Relaxed structures from a DFT study of these cases:
- a Ge dangling bond (backed by two Ge and one O) with added F near the interface of Al2O3 on Ge(001)
- a Ge dangling bond (backed by two Ge and one O) near the interface of Al2O3 on Ge(001)

They can include metastable forms and reference structures, such as a clean host or a free molecule. Learned potentials proposed many of the starting structures, and made any amorphous part.

A periodic cell (Al52FGe96H4O90, charge +1), relaxed in r2SCAN:
243
Lattice="11.3521 0 0 0 11.3521 0 0.9681 0.4424 29.8057" pbc="T T T"
O 8.506 8.764 0.076
Ge 4.973 10.611 0.359
Ge 2.042 1.977 0.506
Ge 4.383 4.245 0.47
Ge 7.461 1.442 0.658
Ge 10.569 4.908 0.682
Ge 1.056 6.563 0.786
Ge 7.439 7.463 0.812
Ge 9.86 9.727 0.859
Ge 3.339 0.35 1.872
Ge 5.965 2.953 1.899
Ge 0.268 3.067 1.875
Ge 3.058 5.764 1.926
Ge 5.767 8.817 1.895
Ge 8.833 5.873 2.075
Ge 0.222 8.492 2.052
Ge 8.744 0.083 2.164
Ge 1.738 10.151 3.184
Ge 10.255 1.59 3.343
Ge 7.324 4.434 3.348
Ge 4.446 7.279 3.299
Ge 1.731 4.343 3.424
Ge 4.62 1.621 3.482
Ge 7.257 10.019 3.463
Ge 10.169 7.25 3.597
Ge 0.338 0.174 4.725
Ge 3.063 8.711 4.726
Ge 8.785 3.002 4.759
Ge 5.916 5.882 4.756
Ge 5.96 0.146 4.888
Ge 3.147 2.999 4.855
Ge 0.303 5.775 4.854
Ge 8.683 8.66 4.878
Ge 10.127 10.16 6.111
Ge 1.712 1.585 6.219
Ge 7.389 1.595 6.243
Ge 10.206 4.386 6.232
Ge 4.53 4.471 6.235
Ge 1.683 7.292 6.215
Ge 4.503 10.053 6.22
Ge 7.327 7.221 6.285
Ge 11.463 8.685 7.498
Ge 3.165 0.194 7.614
Ge 5.959 3.024 7.64
Ge 8.811 0.19 7.656
Ge 0.273 2.983 7.652
Ge 8.808 5.807 7.66
Ge 3.106 5.871 7.669
Ge 5.934 8.677 7.681
Ge 1.356 10.387 8.713
Ge 4.569 1.579 9.093
Ge 10.218 1.593 9.097
Ge 7.449 4.346 9.073
Ge 1.707 4.404 9.078
Ge 4.659 7.139 9.092
Ge 10.211 7.252 9.094
Ge 7.398 10.087 9.073
F 2.186 8.916 9.593
Ge 6.036 0.183 10.514
Ge 11.624 0.198 10.528
Ge 3.102 2.952 10.503
Ge 8.819 2.968 10.54
Ge 6.072 5.748 10.485
Ge 11.673 5.83 10.523
Ge 8.78 8.648 10.516
Ge 3.46 8.283 10.857
Ge 4.588 4.364 11.837
Ge 10.272 4.361 11.943
Ge 4.569 10.136 11.91
Ge 10.239 10.08 11.88
Ge 1.713 1.537 12.002
Ge 7.464 1.551 12.021
Ge 7.374 7.206 11.963
Ge 1.715 7.148 12.106
Ge 5.957 3.014 13.322
Ge 8.85 5.776 13.335
Ge 5.903 8.659 13.332
Ge 3.213 5.678 13.352
Ge 11.651 8.757 13.365
Ge 3.134 11.43 13.415
Ge 8.979 11.496 13.421
Ge 11.562 2.859 13.456
Ge 7.396 10.076 14.625
Ge 4.674 1.468 14.742
Ge 1.808 4.247 14.701
Ge 10.222 7.29 14.695
Ge 7.466 4.318 14.777
Ge 4.493 7.196 14.779
Ge 1.645 10.143 14.939
Ge 10.134 1.629 15.156
Ge 11.782 5.857 15.852
Ge 6.474 0.47 16
Ge 6.288 6.053 16.001
Ge 8.589 8.557 16.048
Ge 3.127 2.742 16.138
Ge 2.781 8.344 16.168
Ge 7.92 2.477 16.389
Ge 0.57 0.436 16.587
O 7.505 7.216 16.678
O 1.509 7.042 16.835
H 11.033 5.187 17.015
O 1.789 1.87 17.122
O 6.38 3.135 17.369
O 9.115 9.498 17.389
H 5.97 11.523 17.402
O 3.587 9.132 17.464
O 3.595 3.53 17.659
O 5.787 5.845 17.722
O 8.707 2.318 18.057
O 11.701 10.98 18.088
O 6.477 9.136 18.182
Al 5.25 4.221 18.405
Al 1.842 3.136 18.59
Al 1.002 6.747 18.608
Al 6.598 7.341 18.566
Al 4.787 9.171 18.69
O 1.694 5.075 18.813
Al 7.051 2.403 18.986
O 11.411 3.049 18.982
Al 8.358 9.361 18.998
O 5.782 1.26 19.2
O 1.281 8.321 19.191
O 10.756 6.198 19.334
O 8.142 7.568 19.396
Al 11.701 9.768 19.397
Al 9.868 2.209 19.544
O 5.057 7.672 19.579
O 6.602 3.944 19.725
O 4.366 4.774 19.83
O 10.066 9.152 19.842
O 4.456 10.39 19.924
Al 11.198 4.569 20.043
O 7.703 10.646 20.045
O 2.496 3 20.233
Al 6.02 11.287 20.221
Al 2.712 4.916 20.346
Al 9.79 7.424 20.336
O 8.105 1.881 20.351
O 10.258 0.685 20.552
O 9.767 3.728 20.685
O 1.356 10.693 20.697
Al 5.625 4.418 21.142
O 2.956 6.568 21.088
Al 3.095 10.472 21.089
O 1.061 4.958 21.289
Al 4.527 7.492 21.274
Al 8.538 11.654 21.356
Al 8.409 3.109 21.617
Al 11.613 0.435 21.655
O 5.656 6.119 21.698
O 11.17 7.372 21.723
O 8.777 6.963 21.818
Al 2.72 2.379 21.88
Al 1.399 6.607 21.935
O 3.449 0.647 22.018
O 3.51 8.986 22
O 6.266 11.526 21.991
O 4.567 3.291 22.064
O 6.242 8.507 22.107
O 0.959 1.89 22.324
O 7.259 4.202 22.339
Al 7.073 6.973 22.283
O 8.816 1.66 22.58
O 8.495 10.328 22.679
Al 4.908 0.601 23.065
Al 10.037 7.096 23.059
Al 6.758 9.859 23.115
O 11.261 10.881 23.154
O 2.571 3.246 23.498
O 1.722 6.7 23.597
Al 4.292 3.457 23.813
Al 3.847 9.065 23.756
O 5.109 10.374 23.868
O 7.392 6.433 23.953
Al 9.751 10.243 23.978
Al 0.89 2.689 24.051
Al 7.11 4.578 24.101
O 10.381 5.778 24.232
O 9.999 8.448 24.18
O 4.825 1.826 24.318
Al 8.859 1.827 24.293
O 10.287 2.889 24.436
O 4.44 7.596 24.374
O 5.303 4.769 24.523
O 7.368 2.756 24.581
O 2.581 10.013 24.633
Al 1.039 10.906 24.554
Al 12.128 5.915 24.727
O 7.137 9.114 24.838
O 9.017 11.561 25.005
O 1.309 1.226 25.052
O 0.872 4.231 25.185
Al 9.929 4.398 25.397
Al 4.902 6.339 25.426
Al 7.645 7.461 25.372
O 11.21 10.063 25.586
O 8.151 4.711 25.679
Al 10.721 8.25 25.942
Al 5.165 1.47 26.06
O 12.017 6.971 26.145
O 6.569 11.73 26.189
Al 7.295 3.241 26.337
Al 6.416 9.971 26.27
O 9.047 7.632 26.411
Al 3.238 10.14 26.356
O 3.717 0.57 26.458
O 6.337 6.884 26.467
Al 2.116 1.431 26.75
O 2.763 3.084 26.652
O 3.77 5.874 26.707
Al 8.384 11.676 26.743
O 5.641 2.986 26.827
O 8.5 2.146 26.931
Al 0.914 3.832 26.96
O 2.758 8.502 26.956
O 4.875 9.596 26.962
O 10.451 4.052 27.054
O 1.689 10.962 27.226
Al 2.149 6.825 27.259
O 7.906 9.956 27.331
Al 11.258 10.571 27.432
O 11.936 2.159 27.493
Al 3.477 4.337 27.593
O 9.976 11.74 27.588
O 10.711 8.903 27.662
Al 10.138 2.274 27.765
O 1.785 5.078 27.868
Al 8.979 8.662 27.938
Al 6.392 6.826 28.27
Al 3.887 8.616 28.424
H 5.488 10.619 28.796
O 6.232 5.19 28.868
O 8.003 7.449 28.892
O 2.612 1.354 28.989
O 2.556 7.324 28.961
Al 2.133 11.034 28.991
H 10.945 5.082 29.118
O 5.256 7.798 29.076
O 11.766 10.801 29.305
O 9.614 2.613 29.434
O 3.953 3.772 29.361
O 3.294 9.913 29.462
O 7.298 0.771 29.639

A periodic cell (Al52FGe96H4O90, net moment 1 μB), relaxed in r2SCAN:
243
Lattice="11.3521 0 0 0 11.3521 0 0.9681 0.4424 29.8057" pbc="T T T"
O 8.522 8.747 0.076
Ge 5.017 10.573 0.4
Ge 2.06 1.956 0.508
Ge 4.399 4.23 0.473
Ge 7.478 1.424 0.675
Ge 10.593 4.885 0.711
Ge 1.075 6.545 0.802
Ge 7.46 7.444 0.824
Ge 9.877 9.709 0.87
Ge 3.354 0.317 1.876
Ge 5.978 2.937 1.915
Ge 0.295 3.04 1.898
Ge 3.077 5.743 1.949
Ge 5.827 8.803 1.96
Ge 8.852 5.854 2.089
Ge 0.244 8.474 2.069
Ge 8.772 0.069 2.185
Ge 1.756 10.13 3.204
Ge 4.469 7.26 3.317
Ge 10.284 1.567 3.37
Ge 1.757 4.307 3.449
Ge 7.346 4.414 3.357
Ge 4.632 1.594 3.485
Ge 7.324 10.006 3.526
Ge 10.182 7.236 3.61
Ge 3.078 8.685 4.748
Ge 0.356 0.141 4.76
Ge 8.806 2.986 4.783
Ge 5.933 5.853 4.766
Ge 5.976 0.134 4.91
Ge 3.169 2.954 4.894
Ge 0.317 5.753 4.86
Ge 8.77 8.663 4.963
Ge 4.559 4.439 6.246
Ge 1.699 7.25 6.218
Ge 4.511 10.053 6.239
Ge 10.258 10.113 6.24
Ge 1.734 1.524 6.258
Ge 7.418 1.57 6.266
Ge 10.222 4.37 6.256
Ge 7.34 7.207 6.279
Ge 3.136 0.121 7.69
Ge 8.839 0.159 7.683
Ge 0.284 2.938 7.667
Ge 5.976 2.998 7.66
Ge 3.122 5.839 7.672
Ge 8.785 5.79 7.671
Ge 0.278 8.649 7.673
Ge 5.943 8.656 7.678
Ge 4.573 1.549 9.087
Ge 10.226 1.568 9.116
Ge 1.71 4.361 9.072
Ge 7.407 4.369 9.093
Ge 4.55 7.244 9.087
Ge 10.17 7.232 9.091
Ge 1.699 10.081 9.072
Ge 7.379 10.087 9.079
F 1.65 7.191 9.158
Ge 6.001 0.163 10.545
Ge 11.674 0.156 10.497
Ge 3.097 2.923 10.507
Ge 8.814 2.977 10.547
Ge 5.996 5.829 10.461
Ge 11.691 5.861 10.485
Ge 3.073 8.627 10.482
Ge 8.764 8.654 10.527
Ge 4.556 4.403 11.809
Ge 10.283 4.373 11.917
Ge 4.496 10.073 11.851
Ge 10.237 10.109 11.87
Ge 1.693 1.52 12.005
Ge 7.436 1.564 11.997
Ge 7.344 7.217 11.957
Ge 1.698 7.276 12.003
Ge 5.936 3.046 13.304
Ge 3.174 5.776 13.275
Ge 8.838 5.778 13.315
Ge 5.862 8.682 13.307
Ge 11.548 2.876 13.45
Ge 11.619 8.771 13.373
Ge 3.15 11.433 13.399
Ge 8.948 11.511 13.408
Ge 1.799 4.307 14.646
Ge 7.359 10.089 14.603
Ge 4.653 1.498 14.726
Ge 10.187 7.304 14.69
Ge 7.459 4.331 14.76
Ge 4.478 7.212 14.752
Ge 1.643 10.16 14.914
Ge 10.136 1.622 15.122
Ge 11.762 5.88 15.835
Ge 6.443 0.481 15.985
Ge 6.267 6.062 15.995
Ge 8.561 8.578 16.037
Ge 3.11 2.794 16.107
Ge 2.772 8.358 16.164
Ge 7.903 2.477 16.39
Ge 0.577 0.444 16.584
O 7.466 7.243 16.684
O 1.492 7.06 16.833
H 11.039 5.192 17.007
O 1.774 1.906 17.1
O 6.377 3.136 17.378
O 9.102 9.504 17.388
H 5.928 11.509 17.376
O 3.574 9.127 17.477
O 3.586 3.55 17.651
O 5.777 5.848 17.723
O 8.702 2.317 18.06
O 11.711 11 18.097
O 6.474 9.154 18.2
Al 5.243 4.226 18.401
Al 6.598 7.348 18.55
Al 1.842 3.145 18.577
Al 0.99 6.755 18.595
Al 4.781 9.175 18.693
O 1.686 5.085 18.815
Al 7.048 2.408 18.99
O 11.41 3.054 18.983
Al 8.348 9.37 18.994
O 5.773 1.278 19.226
O 1.27 8.322 19.201
O 10.748 6.203 19.335
O 8.137 7.574 19.395
Al 11.697 9.775 19.394
Al 9.867 2.214 19.538
O 5.056 7.675 19.578
O 6.604 3.954 19.728
O 4.363 4.773 19.833
O 10.06 9.161 19.841
O 4.453 10.394 19.93
Al 11.198 4.575 20.037
O 7.703 10.655 20.05
O 2.491 3.005 20.229
Al 6.019 11.291 20.224
Al 2.707 4.921 20.341
Al 9.784 7.431 20.331
O 8.106 1.885 20.355
O 10.26 0.69 20.555
O 9.767 3.733 20.686
O 1.355 10.694 20.702
Al 5.623 4.42 21.14
O 2.956 6.57 21.09
Al 3.093 10.473 21.092
O 1.057 4.963 21.29
Al 4.526 7.492 21.27
Al 8.542 11.659 21.356
Al 8.411 3.113 21.617
Al 11.614 0.438 21.657
O 5.653 6.119 21.702
O 11.167 7.378 21.723
O 8.775 6.965 21.817
Al 2.722 2.384 21.876
Al 1.396 6.613 21.931
O 3.447 0.648 22.021
O 3.51 8.986 22.004
O 6.264 11.521 21.997
O 4.57 3.29 22.065
O 6.244 8.508 22.11
O 0.962 1.893 22.326
O 7.261 4.205 22.343
Al 7.073 6.973 22.284
O 8.817 1.663 22.582
O 8.499 10.33 22.68
Al 4.906 0.597 23.068
Al 10.036 7.096 23.058
Al 6.759 9.862 23.115
O 11.264 10.884 23.158
O 2.575 3.246 23.498
O 1.718 6.703 23.594
Al 4.296 3.454 23.815
Al 3.848 9.061 23.76
O 5.108 10.371 23.871
O 7.396 6.433 23.954
Al 9.754 10.242 23.98
Al 0.896 2.687 24.054
Al 7.112 4.577 24.103
O 10.382 5.776 24.231
O 9.998 8.447 24.181
O 4.828 1.824 24.32
Al 8.862 1.826 24.295
O 10.291 2.887 24.437
O 4.44 7.59 24.377
O 5.306 4.766 24.525
O 7.37 2.754 24.582
O 2.582 10.009 24.637
Al 1.042 10.906 24.561
Al 12.129 5.915 24.726
O 7.139 9.113 24.839
O 9.02 11.559 25.006
O 1.315 1.226 25.056
O 0.874 4.231 25.184
Al 9.933 4.395 25.398
Al 4.905 6.336 25.433
Al 7.648 7.46 25.374
O 11.211 10.06 25.586
O 8.155 4.708 25.68
Al 10.721 8.247 25.944
Al 5.17 1.464 26.063
O 12.017 6.967 26.146
O 6.574 11.725 26.191
Al 7.299 3.238 26.34
Al 6.421 9.966 26.276
O 9.049 7.629 26.414
Al 3.241 10.134 26.362
O 3.721 0.565 26.458
O 6.342 6.877 26.467
O 2.767 3.083 26.653
O 3.773 5.868 26.71
Al 8.389 11.671 26.747
Al 2.123 1.429 26.764
O 5.647 2.979 26.826
O 8.505 2.142 26.929
Al 0.915 3.829 26.961
O 2.758 8.495 26.958
O 4.877 9.587 26.955
O 10.453 4.049 27.053
O 1.691 10.957 27.226
Al 2.148 6.82 27.267
O 7.914 9.951 27.331
Al 11.262 10.565 27.439
O 11.937 2.158 27.493
Al 3.478 4.333 27.603
O 9.982 11.736 27.586
O 10.716 8.897 27.661
Al 10.141 2.269 27.77
O 1.785 5.074 27.867
Al 8.985 8.656 27.949
Al 6.4 6.815 28.274
Al 3.888 8.604 28.427
H 5.546 10.54 28.848
O 6.242 5.177 28.864
O 8.005 7.445 28.897
O 2.615 1.349 28.977
O 2.558 7.315 28.967
Al 2.137 11.028 28.994
H 10.973 5.063 29.145
O 5.255 7.783 29.067
O 11.772 10.79 29.306
O 9.618 2.6 29.437
O 3.963 3.761 29.357
O 3.303 9.91 29.45
O 7.322 0.747 29.652

A periodic cell (Al52FGe96H4O90, net moment 1 μB), relaxed in r2SCAN:
243
Lattice="11.3521 0 0 0 11.3521 0 0.9681 0.4424 29.8057" pbc="T T T"
O 8.52 8.746 0.068
Ge 5.019 10.575 0.403
Ge 2.06 1.957 0.504
Ge 4.397 4.23 0.466
Ge 7.481 1.427 0.679
Ge 10.588 4.878 0.723
Ge 1.071 6.542 0.802
Ge 7.459 7.444 0.821
Ge 9.873 9.706 0.864
Ge 3.356 0.326 1.875
Ge 5.977 2.944 1.915
Ge 0.297 3.033 1.907
Ge 3.075 5.736 1.947
Ge 5.834 8.805 1.963
Ge 8.846 5.855 2.097
Ge 0.236 8.473 2.069
Ge 8.776 0.066 2.188
Ge 1.755 10.132 3.184
Ge 4.463 7.261 3.303
Ge 10.285 1.558 3.384
Ge 7.336 4.418 3.371
Ge 4.643 1.595 3.486
Ge 1.746 4.316 3.453
Ge 7.322 10.019 3.53
Ge 10.189 7.227 3.615
Ge 3.077 8.694 4.72
Ge 0.368 0.134 4.778
Ge 8.802 2.983 4.788
Ge 5.924 5.866 4.786
Ge 5.962 0.129 4.927
Ge 3.159 2.95 4.886
Ge 0.331 5.767 4.888
Ge 8.766 8.654 4.957
Ge 4.558 4.412 6.25
Ge 10.221 4.372 6.243
Ge 10.236 10.112 6.245
Ge 1.733 1.541 6.28
Ge 7.415 1.567 6.258
Ge 7.355 7.208 6.301
Ge 1.729 7.28 6.264
Ge 4.489 10.035 6.261
F 3.097 8.625 7.546
Ge 3.137 0.136 7.701
Ge 8.836 0.169 7.695
Ge 0.271 2.958 7.676
Ge 5.987 2.994 7.673
Ge 3.125 5.799 7.671
Ge 8.805 5.779 7.679
Ge 5.957 8.66 7.687
Ge 11.595 8.653 7.676
Ge 4.559 1.566 9.096
Ge 10.237 1.566 9.126
Ge 1.706 4.379 9.087
Ge 7.405 4.381 9.103
Ge 4.524 7.245 9.076
Ge 10.191 7.228 9.107
Ge 1.702 10.056 9.068
Ge 7.397 10.073 9.087
Ge 5.998 0.158 10.535
Ge 3.096 2.941 10.531
Ge 8.803 2.966 10.537
Ge 5.981 5.833 10.463
Ge 11.651 5.819 10.531
Ge 3.094 8.645 10.506
Ge 8.782 8.652 10.549
Ge 11.676 11.492 10.501
Ge 4.571 4.399 11.824
Ge 10.255 4.352 11.941
Ge 4.503 10.076 11.873
Ge 10.231 10.123 11.887
Ge 1.683 1.52 12.004
Ge 7.429 1.558 12.005
Ge 7.345 7.209 11.955
Ge 1.7 7.274 11.971
Ge 5.934 3.037 13.317
Ge 3.174 5.777 13.26
Ge 8.833 5.785 13.327
Ge 5.868 8.671 13.31
Ge 11.618 8.767 13.357
Ge 3.138 11.435 13.402
Ge 8.94 11.511 13.422
Ge 11.557 2.874 13.46
Ge 1.803 4.316 14.645
Ge 7.349 10.089 14.611
Ge 4.65 1.489 14.733
Ge 10.194 7.307 14.691
Ge 7.458 4.326 14.767
Ge 4.47 7.211 14.752
Ge 1.639 10.151 14.913
Ge 10.127 1.628 15.133
Ge 11.765 5.882 15.838
Ge 6.44 0.482 15.996
Ge 6.262 6.06 15.99
Ge 8.559 8.578 16.034
Ge 3.109 2.794 16.105
Ge 2.772 8.36 16.165
Ge 7.908 2.475 16.39
Ge 0.571 0.442 16.576
O 7.465 7.24 16.676
O 1.493 7.06 16.835
H 11.04 5.19 17.006
O 1.769 1.908 17.093
O 6.375 3.136 17.378
O 9.102 9.503 17.385
H 5.93 11.518 17.39
O 3.576 9.132 17.475
O 3.583 3.548 17.649
O 5.774 5.848 17.718
O 8.7 2.318 18.062
O 11.708 11 18.091
O 6.474 9.152 18.195
Al 5.243 4.225 18.399
Al 6.596 7.347 18.548
Al 1.839 3.145 18.575
Al 0.991 6.756 18.597
Al 4.782 9.176 18.692
O 1.685 5.085 18.814
Al 7.047 2.411 18.991
O 11.408 3.055 18.982
Al 8.346 9.369 18.991
O 5.77 1.281 19.229
O 1.269 8.325 19.199
O 10.749 6.203 19.333
O 8.137 7.573 19.39
Al 11.695 9.778 19.391
Al 9.865 2.215 19.539
O 5.056 7.675 19.576
O 6.605 3.957 19.727
O 4.362 4.772 19.831
O 10.059 9.161 19.839
O 4.454 10.394 19.928
Al 11.197 4.575 20.037
O 7.701 10.655 20.047
O 2.49 3.004 20.226
Al 6.018 11.293 20.224
Al 2.706 4.92 20.34
Al 9.783 7.431 20.329
O 8.104 1.886 20.356
O 10.258 0.69 20.553
O 9.767 3.733 20.686
O 1.354 10.696 20.698
Al 5.622 4.42 21.139
O 2.955 6.57 21.087
Al 3.092 10.473 21.09
O 1.057 4.962 21.288
Al 4.525 7.493 21.269
Al 8.54 11.658 21.355
Al 8.411 3.113 21.618
Al 11.613 0.438 21.655
O 5.652 6.12 21.699
O 11.166 7.377 21.721
O 8.774 6.965 21.814
Al 2.721 2.384 21.874
Al 1.395 6.612 21.93
O 3.447 0.648 22.019
O 3.509 8.986 22.002
O 6.265 11.522 21.997
O 4.568 3.291 22.063
O 6.243 8.508 22.107
O 0.961 1.893 22.324
O 7.26 4.205 22.341
Al 7.071 6.973 22.282
O 8.818 1.662 22.581
O 8.498 10.33 22.678
Al 4.905 0.597 23.067
Al 10.035 7.095 23.055
Al 6.759 9.861 23.114
O 11.264 10.884 23.156
O 2.574 3.246 23.497
O 1.718 6.703 23.593
Al 4.295 3.454 23.813
Al 3.847 9.061 23.758
O 5.107 10.371 23.868
O 7.395 6.433 23.951
Al 9.754 10.242 23.978
Al 0.895 2.687 24.052
Al 7.111 4.577 24.102
O 10.381 5.776 24.228
O 9.998 8.446 24.178
O 4.827 1.824 24.318
Al 8.861 1.826 24.295
O 10.29 2.887 24.435
O 4.439 7.59 24.373
O 5.305 4.767 24.523
O 7.37 2.754 24.58
O 2.581 10.008 24.636
Al 1.042 10.906 24.559
Al 12.128 5.915 24.724
O 7.138 9.112 24.837
O 9.019 11.559 25.004
O 1.315 1.226 25.054
O 0.873 4.231 25.182
Al 9.932 4.395 25.396
Al 4.902 6.337 25.43
Al 7.646 7.46 25.372
O 11.209 10.06 25.583
O 8.153 4.708 25.678
Al 10.72 8.247 25.941
Al 5.169 1.464 26.06
O 12.016 6.968 26.143
O 6.573 11.725 26.189
Al 7.298 3.237 26.338
Al 6.42 9.966 26.274
O 9.047 7.628 26.411
Al 3.24 10.134 26.362
O 3.72 0.565 26.456
O 6.34 6.877 26.464
O 2.765 3.083 26.65
O 3.769 5.869 26.707
Al 8.389 11.67 26.744
Al 2.123 1.429 26.763
O 5.647 2.978 26.824
O 8.504 2.141 26.927
Al 0.913 3.829 26.959
O 2.756 8.494 26.957
O 4.876 9.586 26.953
O 10.451 4.048 27.051
O 1.69 10.957 27.223
Al 2.145 6.82 27.266
O 7.913 9.95 27.328
Al 11.262 10.564 27.437
O 11.936 2.157 27.49
Al 3.474 4.334 27.599
O 9.981 11.735 27.584
O 10.715 8.897 27.657
Al 10.14 2.269 27.769
O 1.782 5.074 27.865
Al 8.984 8.656 27.948
Al 6.398 6.814 28.271
Al 3.885 8.603 28.426
O 6.24 5.175 28.857
O 8.003 7.445 28.894
H 5.551 10.539 28.851
O 2.613 1.35 28.973
O 2.551 7.316 28.967
Al 2.136 11.028 28.993
O 5.252 7.779 29.064
H 10.971 5.053 29.155
O 11.771 10.788 29.303
O 9.618 2.599 29.436
O 3.962 3.761 29.351
O 3.303 9.911 29.448
O 7.325 0.749 29.657
